Relaxed structures: amorphous Al40Si40Ca20 oxynitride with 28% N

A learned potential made each cell by melting and quenching, and DFT then relaxed it at 0 K.

A cell of the glass, with its volume free (Al17Ca9N17O43Si17), relaxed in r2SCAN+rVV10:
103
Lattice="10.9051 0 0 0 10.9051 0 0 0 10.9051" pbc="T T T"
O 3.898 0.155 0.088
O 6.115 9.272 0.635
O 9.88 7.672 0.663
O 5.975 1.191 0.891
O 8.704 4.942 0.903
O 3.795 5.603 0.982
Ca 6.808 6.397 1.304
Al 8.892 0.001 1.514
Al 4.324 1.063 1.538
O 8.475 1.717 1.549
O 1.497 7.619 1.515
O 10.656 0.001 1.678
O 3.512 2.608 1.657
Al 4.144 4.208 2.02
Al 10.836 7.613 2.242
Al 7.005 1.26 2.348
O 5.874 4.377 2.292
Si 6.228 9.488 2.261
O 10.639 3.237 2.357
Al 9.439 4.572 2.46
N 7.603 10.418 2.709
N 4.804 10.512 2.706
Ca 2.982 7.102 2.932
O 6.454 8.012 2.908
N 10.327 6.051 3.035
Al 0.664 10.454 3.084
O 2.2 9.635 3.367
O 3.508 4.97 3.468
O 10.567 8.994 3.464
O 6.249 2.142 3.654
Si 6.532 3.776 3.657
N 8.144 4.13 3.701
Si 0.299 2.693 3.783
Si 3.705 10.005 3.837
N 1.18 1.204 3.862
N 1.163 4.058 4.45
Ca 8.285 8.62 4.388
Si 0.228 5.575 4.463
O 4.131 8.579 4.487
O 3.41 2.696 4.741
Si 2.812 4.237 4.721
O 9.955 2.489 4.838
O 1.409 6.652 4.764
Si 2.408 1.421 5.02
O 5.754 4.242 5.011
O 3.522 0.197 5.056
Si 8.921 3.734 5.167
O 5.606 6.803 5.529
N 9.834 5.123 5.581
Ca 1.025 8.611 5.585
Ca 5.618 1.289 5.798
Si 4.991 8.293 5.873
O 3.491 5.008 6.074
Si 5.223 5.321 6.088
N 6.069 9.57 6.227
O 7.908 3.068 6.266
N 9.668 7.855 6.267
O 1.926 1.622 6.532
Si 9.514 6.255 6.821
O 3.697 8.022 6.891
O 10.846 10.129 7.062
O 4.602 2.396 7.502
Si 9.845 8.946 7.545
O 8.136 5.898 7.604
N 5.443 5.144 7.715
O 10.886 6.01 7.752
Ca 0.15 1.335 7.919
Al 2.867 2.375 7.856
Al 8.333 2.96 7.931
Si 6.558 9.386 7.875
Al 3.346 5.022 8.099
N 1.791 3.936 8.207
N 8.302 9.43 8.175
O 9.959 3.533 8.28
O 8.763 1.28 8.431
Si 0.276 4.617 8.518
Si 4.137 7.918 8.505
N 5.841 7.968 8.481
Al 5.471 3.509 8.647
Al 6.773 6.339 8.727
O 10.431 8.334 8.979
N 6.396 10.787 8.994
O 2.379 1.251 9.064
O 7.14 3.276 9.136
O 3.412 9.21 9.144
Si 8.112 10.872 9.122
N 3.39 6.544 9.225
N 4.024 3.946 9.707
Al 2.714 10.636 9.795
O 8.168 6.957 9.981
O -0.001 5.118 10.122
Al 9.063 8.534 10.097
Ca 1.432 7.769 10.232
O 0.043 1.774 10.314
Si 4.295 5.502 10.326
O 5.881 5.876 10.297
O 1.228 10.035 10.414
N 8.997 10.403 10.579
Al 5.629 10.7 10.631
Ca 9.04 2.912 10.722
Ca 1.965 2.999 10.68
Al 10.839 0.145 10.829
Al 9.531 6.072 10.764

A cell of the glass, with its volume free (Al16Ca8N16O42Si17), relaxed in r2SCAN+rVV10:
99
Lattice="10.7732 0 0 0 10.7732 0 0 0 10.7732" pbc="T T T"
O 1.298 2.208 0.038
O 6.974 5.793 0.243
Al 5.228 2.077 0.353
Ca 8.069 3.752 0.472
Si 9.551 10.444 0.508
O 10.312 4.192 0.688
Al 4.22 8.146 0.755
O 0.678 6.997 0.953
O 8.851 9.062 0.986
O 2.874 9.29 1.132
O 5.34 9.413 1.343
Al 2.269 6.237 1.381
Si 4.006 10.443 1.477
O 10.476 0.162 1.716
Al 10.676 5.562 1.693
N 4.007 6.689 1.802
Ca 10.765 2.263 2.137
N 5.743 2.445 2.086
O 8.525 2.644 2.308
Ca 0.903 9.095 2.292
O 1.456 5.06 2.421
O 9.23 6.087 2.461
O 3.082 3.115 2.717
Ca 7.225 9.229 2.739
N 3.854 0.515 2.921
Si 4.323 2.142 3.037
Si 7.217 2.224 3.133
Si 4.678 6.564 3.415
O 5.221 5 3.514
O 7.2 0.678 3.656
Al 2.013 4.013 3.734
N 0.491 7.372 3.79
Si 9.811 6.669 3.873
O 2.527 9.134 3.929
N 5.767 7.713 3.989
O 0.568 3.057 4.114
O 3.326 6.452 4.421
O 8.675 7.685 4.514
Al 3.496 10.398 4.53
O 4.694 2.515 4.602
N 7.118 3.342 4.596
Al 1.988 7.684 4.659
Si 5.514 3.972 4.757
O 9.774 5.272 4.838
O 4.99 9.856 5.391
Al 0.204 4.038 5.498
Al 8.294 4.433 5.507
O 1.915 4.63 5.502
Si 5.644 8.361 5.54
O 2.712 0.492 5.826
Ca 6.437 0.893 5.805
Si 8.334 7.41 6.089
N 4.916 4.669 6.197
Al 3.227 5.768 6.174
N 7.494 5.933 6.288
N 2.05 7.538 6.486
N 7.213 8.7 6.497
N 9.596 3.619 6.7
N 4.912 7.324 6.722
O 9.834 7.352 6.899
Si 5.886 5.877 6.979
Si 3.306 0.555 7.305
Si 0.616 7.863 7.291
O 4.795 1.173 7.416
O 0.487 9.466 7.512
N 7.663 1.697 7.638
Si 9.201 2.257 7.738
Al 3.554 7.892 7.842
O 10.356 1.093 7.876
O 3.56 9.759 7.981
Ca 5.421 3.14 8.15
O 3.136 5.983 8.08
Si 7.354 9.057 8.174
Al 9.825 4.684 8.258
O 8.79 9.777 8.334
O 2.417 1.303 8.428
Si 10.312 10.363 8.437
N 6.032 5.409 8.603
N 0.787 4.577 8.762
O 0.914 7.236 8.832
O 6.357 10.17 8.938
Si 1.829 5.816 9.062
O 9.48 3.102 9.209
O 8.829 5.752 9.187
O 7.391 7.787 9.182
Al 7.379 0.97 9.282
Al 4.611 9.993 9.428
Si 7.241 6.15 9.469
O 4.294 8.211 9.732
Al 2.799 1.803 10.042
O 10.623 10.015 10.014
O 6.554 2.309 10.06
Al 0.315 3.41 10.083
O 4.043 3.097 10.233
Ca 9.797 7.646 10.297
O 2.57 5.733 10.502
O 8.536 0.7 10.571
N 4.145 0.551 10.744
Ca 4.773 5.18 10.738

A cell of the glass, with its volume free (Al17Ca8N17O42Si17), relaxed in r2SCAN+rVV10:
101
Lattice="10.7595 0 0 0 10.7595 0 0 0 10.7595" pbc="T T T"
Ca 0.883 0.912 0.067
Ca 0.091 7.085 0.086
Al 6.389 2.452 0.339
N 0.595 4.621 0.348
N 7.399 5.326 0.363
O 4.035 9.292 0.534
O 8.075 2.14 0.557
O 8.923 10.162 0.617
Al 7.892 8.751 0.706
N 1.124 9.277 0.677
O 6.377 9.842 0.659
N 2.428 2.413 0.835
Si 2.133 4.045 0.797
Al 4.043 1.788 1.089
Si 8.769 0.827 1.381
O 9.1 7.251 1.439
O 5.355 2.995 1.636
O 3.714 7.128 1.605
O 10.235 1.408 1.652
Si 7.867 6.193 1.782
Ca 9.969 3.525 1.984
O 6.818 7.518 2.023
Al 6.138 10.655 2.24
O 4.541 0.631 2.291
Al 4.066 8.849 2.294
Si 1.13 8.912 2.307
O 2.458 4.684 2.424
O 1.092 7.194 2.463
N 7.751 0.641 2.745
Al 2.643 6.401 2.784
O 2.546 9.305 3.103
N 8.055 5.429 3.305
O 10.685 9.263 3.334
Al 5.218 3.128 3.413
N 5.496 9.357 3.37
Si 6.721 8.268 3.591
O 0.77 2.958 3.656
O 5.401 4.78 3.79
Al 2.328 3.655 3.915
Ca 9.968 7.144 3.922
O 8.232 8.696 3.952
O 3.675 2.607 4.063
Si 7.795 1.476 4.274
N 9.007 2.716 4.334
O 3.419 6.75 4.261
O 6.273 2.091 4.382
Si 6.617 5.583 4.396
O 6.215 7.129 4.607
Al 9.465 9.984 4.555
Ca 4.534 0.529 4.651
O 0.004 0.557 4.757
Si 10.614 2.165 4.767
Al 8.786 4.455 4.862
O 10.266 5.282 5.223
O 2.187 4.803 5.337
Ca 1.614 9.561 5.439
N 8.152 0.299 5.451
Si 3.037 6.25 5.752
N 7.349 5.114 5.866
O 10.196 8.877 5.881
N 0.397 2.79 6.273
Al 0.668 4.603 6.362
N 2.181 7.505 6.507
O 3.702 10.257 6.46
O 4.165 5.783 6.834
Si 8.307 0.375 7.14
Si 7.465 6.255 7.093
O 8.944 6.92 7.124
Si 9.653 8.388 7.341
O 1.601 0.573 7.369
O 6.526 7.622 7.388
Si 0.405 1.724 7.567
Ca 4.269 8.152 7.572
O 9.739 0.971 7.706
Si 3.204 0.372 7.761
O 7.031 1.119 7.794
O 4.106 1.798 7.821
N 8.429 9.519 7.796
N 1.156 5.15 8.064
Al 1.433 6.959 8.054
Ca 3.407 4.174 8.25
O 0.066 8.057 8.444
Si 7.152 8.728 8.525
O 7.155 5.539 8.577
Al 5.698 1.741 8.667
O 5.802 9.576 8.895
O 0.846 2.425 8.974
O 9.363 3.963 9.008
N 3.366 10.258 9.197
Al 0.276 4.114 9.35
O 6.353 3.225 9.472
Al 7.836 4.187 9.6
O 2.501 7.412 9.629
O 5.18 6.719 9.841
N 7.66 7.854 9.879
Si 6.76 6.44 9.973
Al 2.504 9.116 10.318
Si 5.018 10.203 10.259
N 5.213 1.154 10.408
O 3.279 4.837 10.602
Al 3.705 6.514 10.697

A cell of the glass, with its volume free (Al17Ca9N17O43Si17), relaxed in r2SCAN+rVV10:
103
Lattice="10.8416 0 0 0 10.8416 0 0 0 10.8416" pbc="T T T"
N 3.092 6.616 0.001
O 0.424 5.15 0.119
Si 6.623 6.563 0.069
Al 3.341 8.482 0.257
Si 6.234 9.648 0.432
O 10.404 2.57 0.736
Ca 8.351 4.241 0.653
O 1.791 9.232 0.675
O 3.088 4.41 0.939
N 6.457 7.981 1.044
O 6.409 5.25 1.056
Ca 9.017 0.614 1.167
Si 3.335 2.792 1.225
O 9.967 7.245 1.454
N 6.646 10.806 1.604
Si 3.237 6.157 1.706
Al 0.14 5.769 1.765
O 2.019 2.2 1.93
O 3.642 7.991 1.961
O 7.068 2.922 2.186
O 4.603 2.922 2.314
Al 0.354 2.809 2.424
O 10.078 4.408 2.413
O 1.724 6.238 2.366
Al 5.304 7.632 2.475
Al 5.988 1.444 2.568
Al 5.792 4.344 2.554
Si 9.226 7.729 2.845
O 8.709 9.269 2.78
N 4.581 5.898 2.891
Ca 1.486 8.517 2.881
O 9.997 1.468 3.106
Al 7.159 9.993 3.217
O 4.499 0.644 3.348
O 8.205 6.672 3.541
O 5.618 9.035 3.572
Ca 8.473 3.436 3.924
O 1.197 3.481 3.892
O 10.478 7.539 3.929
O 7.099 0.745 4.032
Ca 3.194 2.49 4.202
Si 4.403 10.102 4.181
O 0.822 0.033 4.357
N 2.949 9.334 4.384
N 6.106 4.348 4.465
Si 10.279 0.854 4.652
Al 4.899 5.747 4.825
Al 9.379 6.515 4.992
Al 0.298 3.833 5.306
O 9.682 4.834 5.342
Si 1.996 10.29 5.346
O 10.226 2.301 5.417
O 7.317 9.483 5.573
O 4.983 10.326 5.709
N 9.38 10.702 5.713
Al 7.526 0.629 5.804
O 2.714 0.85 5.824
Si 6.168 3.355 5.841
O 5.496 7.117 5.776
O 7.573 2.501 5.892
O 3.564 5.037 5.875
N 4.819 2.392 6.094
Al 5.77 8.795 6.169
Si 8.8 9.093 6.256
N 8.919 7.455 6.418
O 1.357 9.634 6.679
N 1.211 4.164 6.838
O 1.619 6.874 6.823
Si 3.943 1.19 6.919
Si 2.317 5.449 6.962
O 6.027 4.33 7.231
Ca 9.175 3.122 7.417
Al 4.241 3.836 7.409
O 7.308 0.626 7.632
Ca 7.019 6.48 7.69
Al 1.822 8.323 7.758
O 0.19 1.96 7.862
N 3.094 2.378 7.945
Ca 10.669 10.752 7.924
Si 1.464 2.936 8.018
N 6.086 8.945 7.996
O 8.773 9.436 7.979
N 4.238 0.191 8.246
N 3.25 5.191 8.422
Si 7.297 10.057 8.43
N 3.438 8.272 8.553
Si 4.604 9.477 8.776
O 0.682 8.732 9.107
Al 3.988 6.662 9.212
Al 3.217 1.191 9.43
O 9.412 3.742 9.538
O 1.713 0.27 9.626
N 1.45 3.404 9.639
O 5.664 6.457 9.582
Ca 9.451 8.085 10.068
O 7.416 9.988 10.076
Al 2.27 4.965 10.201
O 8.069 6.366 10.182
Si 10.807 3.591 10.347
Si 0.951 9.883 10.318
N 4.716 9.567 10.505
O 10.264 10.206 10.702
O 3.89 1.97 10.823

A cell of the glass, with its volume free (Al18Ca8N16O43Si16), relaxed in r2SCAN+rVV10:
101
Lattice="10.7397 0 0 0 10.7397 0 0 0 10.7397" pbc="T T T"
O 2.174 1.277 0.095
O 4.932 1.259 0.09
Al 4.777 8.091 0.073
Al 8.561 3.906 0.519
Al 2.95 10.344 0.477
O 8.191 10.413 0.452
O 10.221 4.333 0.73
O 1.534 9.285 0.668
O 5.788 9.357 0.819
O 8.583 2.218 0.942
O 7.323 4.963 1.044
Si 2.097 7.745 1.029
O 5.628 6.834 1.312
N 0.602 6.954 1.335
Ca 0.291 2.041 1.647
N 4.162 2.966 1.606
Si 4.821 1.39 1.745
Al 6.986 10.131 1.683
Al 0.575 5.146 1.828
Si 7.074 6.264 1.99
O 3.746 0.118 2.081
O 1.713 3.83 2.077
O 3.369 8.133 2.054
O 6.244 0.985 2.425
N 8.407 7.241 2.395
Si 3.25 3.888 2.711
Si 10.183 7.213 2.683
Al 4.607 6.8 2.838
O 3.531 5.449 2.876
O 10.521 5.699 3.329
O 6.255 5.788 3.341
O 7.446 9.832 3.345
O 0.383 0.757 3.395
Al 3.939 9.515 3.446
N 10.255 8.652 3.543
Al 8.462 8.505 3.834
O 4.958 8.113 3.93
O 3.508 3.088 4.095
Al 6.476 0.365 4.175
O 2.374 9.301 4.274
O 9.262 2.568 4.365
Al 0.519 9.838 4.568
Si 10.686 1.717 4.69
N 4.877 10.63 4.722
O 6.743 3.295 4.794
Al 6.595 5.02 4.883
N 0.975 3.007 5.067
O 7.53 0.897 5.434
Si 7.984 2.478 5.446
Si 2.589 2.749 5.402
Ca 10.283 4.718 5.385
O 8.18 5.65 5.366
O 8.106 8.246 5.581
O 2.913 6.868 5.698
Si 2.489 8.437 5.721
N 10.556 0.459 5.825
O 5.405 5.731 5.9
N 2.704 1.165 5.992
Ca 5.653 8.076 6.072
N 0.907 8.733 6.117
Si 4.054 0.178 6.165
Si 8.519 6.843 6.416
Al 3.8 5.572 6.474
N 3.263 3.776 6.696
N 3.621 9.308 6.773
N 8.511 2.966 6.943
Al 1.154 0.991 6.97
N 10.066 6.606 7.061
Ca 8.73 10.484 7.11
O 4.909 1.023 7.391
Si 0.187 8.044 7.425
O 7.372 6.768 7.589
Al 4.583 2.751 7.694
N 0.875 2.392 8.223
Al 2.077 3.683 8.216
O 3.82 6.051 8.204
O 7.201 9.237 8.308
Si 7.717 2.969 8.367
O 6.098 3.339 8.389
O 10.067 9.045 8.355
Al 2.762 9.326 8.43
O 1.573 10.62 8.4
O 1.655 7.747 8.465
Si 7.328 7.744 8.935
O 1.49 5.191 8.962
Si 2.539 6.448 9.123
O 7.894 1.424 9.175
O 3.593 3.246 9.206
Ca 9.938 5.56 9.218
Ca 5.767 10.585 9.318
Al 1 1.142 9.469
O 8.31 3.992 9.506
O 5.873 7.358 9.559
Ca 5.493 5.196 9.944
O 8.547 7.305 9.901
N 3.81 9.477 9.877
O 10.298 0.759 10.392
Si 8.708 1.066 10.566
N 3.087 6.86 10.65
Ca 10.009 8.9 10.639
Al 3.568 2.409 10.7

A cell of the glass, with its volume free (Al16Ca8N16O42Si17), relaxed in r2SCAN+rVV10:
99
Lattice="10.7052 0 0 0 10.7052 0 0 0 10.7052" pbc="T T T"
O 0.009 1.664 0.057
O 10.643 9.381 0.086
O 5.15 4.953 0.222
Al 4.29 3.2 0.296
N 5.559 1.802 0.353
O 10.087 4.484 0.55
Al 4.24 8.481 0.739
Si 1.506 1.842 0.784
N 2.135 0.207 0.858
Si 8.499 4.01 0.919
Si 9.406 1.286 1.04
N 8.122 8.864 1.087
O 5.974 7.391 1.314
Si 9.722 9.371 1.506
O 8.909 2.666 1.758
Al 5.834 5.541 1.766
N 7.568 4.951 1.988
Si 5.361 1.874 2.1
N 4.303 3.182 2.145
Al 0.392 4.294 2.066
N 9.744 0.182 2.205
Ca 1.858 7.327 2.168
N 1.245 2.631 2.315
O 1.919 5.161 2.255
Si 7.167 8.197 2.291
N 3.726 8.916 2.418
Al 2.832 10.593 2.44
O 10.492 8.317 2.508
O 4.554 0.52 2.798
Al 2.747 3.688 2.865
O 6.637 1.952 3.083
O 10.008 5.186 3.088
O 8.062 7.227 3.196
Si 8.484 5.641 3.272
O 5.008 5.805 3.266
O 6.376 9.194 3.315
Si 4.836 9.631 3.483
O 1.892 0.035 3.911
Ca 10.475 1.365 4.2
O 1.772 8.161 4.254
Al 10.643 8.43 4.264
O 3.162 4.207 4.535
Al 6.781 2.603 4.659
Si 4.609 5.076 4.65
O 8.171 5.487 4.897
Si 2.385 9.525 4.958
N 4.14 9.701 5.048
O 9.669 9.772 5.016
O 5.65 3.86 5.067
N 10.43 7.12 5.515
O 0.263 3.528 5.638
Ca 1.651 5.578 5.736
O 5.832 0.997 5.935
N 8.071 2.374 5.878
O 4.331 6.016 5.917
Si 8.85 6.649 5.86
O 7.855 8.042 5.941
Si 8.855 9.319 6.379
N 1.556 9.614 6.377
Si 4.593 10.635 6.479
Ca 4.122 3.094 6.672
Si 7.258 1.261 6.798
Al 0.608 8.169 6.959
O 8.03 10.561 7.049
N 3.477 0.994 7.172
Si 0.498 3.127 7.154
Ca 5.696 7.48 7.248
Al 1.827 0.329 7.432
O 0.459 1.506 7.431
O 8.727 6.119 7.377
O 2.031 3.702 7.484
O 5.169 9.667 7.619
Ca 8.014 4.044 7.673
O 1.671 7.021 7.706
N 9.78 8.822 7.727
O 6.846 1.833 8.301
O 6.307 5.346 8.313
O 10.341 3.897 8.367
Al 8.922 7.427 8.603
Ca 9.904 0.168 8.927
O 4.217 3.919 8.961
O 7.316 7.973 9.006
O 4.18 6.63 9.12
O 1.595 10.347 9.059
Al 2.437 3.848 9.178
Si 5.08 5.293 9.284
Al 2.429 6.938 9.265
Ca 4.21 0.367 9.439
Al 10.619 5.136 9.659
O 1.699 5.341 9.773
O 9.895 6.652 9.757
Al 7.059 1.977 10.063
O 7.807 3.601 10.217
O 8.353 0.874 10.521
N 2.589 2.63 10.45
Al 6.902 8.705 10.461
O 5.345 9.449 10.541
Si 1.563 9.664 10.537
N 2.53 8.232 10.626
